Relaxed point defects in N6Mg8Zn (P-1)

Each is one defect in a periodic cell, named by the atoms that it adds and removes. Nearby atoms may have rearranged, and its site needn't be the most stable one. Unless it was free, the lattice is the bulk crystal's, which may come from another functional.

One Zn vacancy (Mg80N60Zn9, charge -2), relaxed in r2SCAN:
149
Lattice="4.35 9.1929 7.3649 -6.7938 7.8126 -7.9823 -7.4678 -9.2037 7.788" pbc="T T T"
N -7.512 6.9 -6.558
Mg -7.608 5.162 -5.502
Mg -5.696 7.172 -5.455
N -5.828 8.955 -4.466
N -5.33 5.499 -4.307
N -9.028 5.093 -3.945
Mg -4.877 12.287 -3.005
Mg -6.805 5.462 -2.871
Mg -4.433 8.907 -2.884
Mg -8.733 3.421 -2.801
Mg -3.911 5.466 -2.756
N -7.346 7.165 -1.854
N -6.859 3.732 -1.727
N -4.356 10.713 -1.632
N -10.478 3.285 -1.512
N -3.82 7.319 -1.518
N -3.332 3.875 -1.395
Mg -6.218 10.514 -0.652
Mg -5.691 7.123 -0.538
Mg -5.189 3.712 -0.42
Zn -8.335 7.812 -0.428
Mg -11.955 -0.242 -0.349
Mg -4.753 0.307 -0.265
Zn -7.85 4.382 -0.312
Mg -4.342 12.52 -0.312
Zn -7.378 1.011 -0.165
Zn -1.319 8.122 -0.232
Mg -3.829 9.155 -0.209
Mg -10 1.701 -0.053
Mg -3.288 5.722 -0.097
Mg -2.797 2.25 0.031
Zn -0.864 4.21 0.047
N -5.716 8.951 0.787
N -11.832 1.57 0.945
N -5.203 5.542 0.883
N -4.745 2.122 1.03
N -2.695 12.609 0.973
N -11.418 -1.866 1.077
N -8.831 5.073 1.094
N -1.659 5.788 1.145
N -2.218 9.113 1.097
N -4.272 -1.276 1.194
N -8.351 1.679 1.25
N -1.24 2.638 1.3
N -7.892 -1.723 1.41
Mg -5.635 10.759 2.019
Mg -2.773 10.852 2.035
Mg -6.97 5.408 2.131
Mg -9.524 6.712 2.092
Mg -7.466 8.753 2.068
Mg -0.369 9.496 2.1
Mg -0.849 12.915 2.061
Mg 0.149 6.096 2.16
Mg -5.104 7.38 2.166
Mg -11.326 -0.001 2.32
Mg -1.281 0.847 2.302
Mg -6.492 1.975 2.305
Mg 0.613 2.799 2.285
Mg -8.891 3.363 2.27
Mg -4.691 3.966 2.257
Mg -2.259 7.41 2.256
Mg -10.838 -3.456 2.438
Mg -8.449 -0.029 2.406
Mg -4.144 0.573 2.406
Mg -1.905 4.168 2.434
Mg -3.678 -2.846 2.53
Mg -6.016 -1.411 2.485
Mg -7.944 -3.452 2.553
N -7.038 7.121 3.197
N -0.508 11.237 3.176
N -6.702 3.745 3.296
N -0.072 7.83 3.276
N 0.517 4.515 3.439
N -6.176 0.349 3.497
N -4.222 10.855 3.547
N -5.722 -3.083 3.629
N -3.697 7.457 3.749
N -10.33 3.371 3.77
N -9.889 -0.032 3.871
N -2.689 0.72 3.912
N -3.364 4.079 3.85
N -9.419 -3.489 3.99
Mg -8.498 7.03 4.613
Mg -6.257 10.631 4.641
Mg -1.949 11.233 4.639
Mg -3.909 9.227 4.737
Mg 0.926 11.204 4.728
Mg -8.141 3.792 4.785
Mg -5.711 7.237 4.788
Mg -1.512 7.839 4.775
Mg 1.342 7.816 4.843
Mg -0.53 1.078 4.946
Mg -10.031 1.708 4.95
Mg -5.296 3.819 4.881
Mg -10.551 5.105 4.885
Mg -3.432 5.794 4.915
Mg -9.55 -1.711 4.985
Mg -7.627 0.357 5.007
Mg -4.765 0.442 5.028
Mg -2.934 2.449 4.982
Mg -0.876 4.491 4.954
Mg -9.053 -5.162 5.138
Mg -4.277 -2.956 5.134
Mg -2.418 -0.961 5.051
Mg -7.142 -3.152 5.186
N -2.051 9.524 5.793
N -8.182 2.095 5.949
N -8.742 5.409 5.905
N -1.076 2.747 6.041
N -1.571 6.128 5.954
N -5.656 9.081 6.015
N -7.703 -1.401 6.07
N 1.43 9.631 6.101
N -7.238 -4.892 6.24
N -5.198 5.659 6.162
N 1.911 6.264 6.239
N -4.165 -1.133 6.349
N -4.685 2.25 6.26
Zn -9.533 6.983 7.003
Mg -7.108 5.481 7.143
Mg 0.077 6.118 7.25
Mg -6.572 2.047 7.257
Zn -9.074 3.11 7.269
Mg -6.056 -1.318 7.358
Zn -2.55 6.826 7.36
Mg -5.593 -4.699 7.487
Zn -2.057 3.403 7.473
Mg -5.21 7.491 7.466
Mg 1.987 8.089 7.541
Mg -4.707 4.077 7.584
Mg -4.18 0.688 7.7
Mg -3.684 -2.73 7.78
N -6.58 3.884 8.565
N -6.044 0.489 8.679
N 0.559 4.522 8.681
N -5.517 -2.875 8.789
N -3.052 4.039 8.9
N -2.528 0.644 8.988
Mg -5.966 2.295 9.932
Mg -1.188 4.351 9.981
Mg -5.524 -1.087 10.051
Mg -3.073 2.314 10.082
Mg -4.95 -4.428 10.185
N -0.917 2.67 11.118
N -4.569 2.247 11.513
N -4.123 -1.126 11.589
Mg -4.22 0.589 12.745
Mg -2.329 2.539 12.727
N -2.368 0.747 13.731
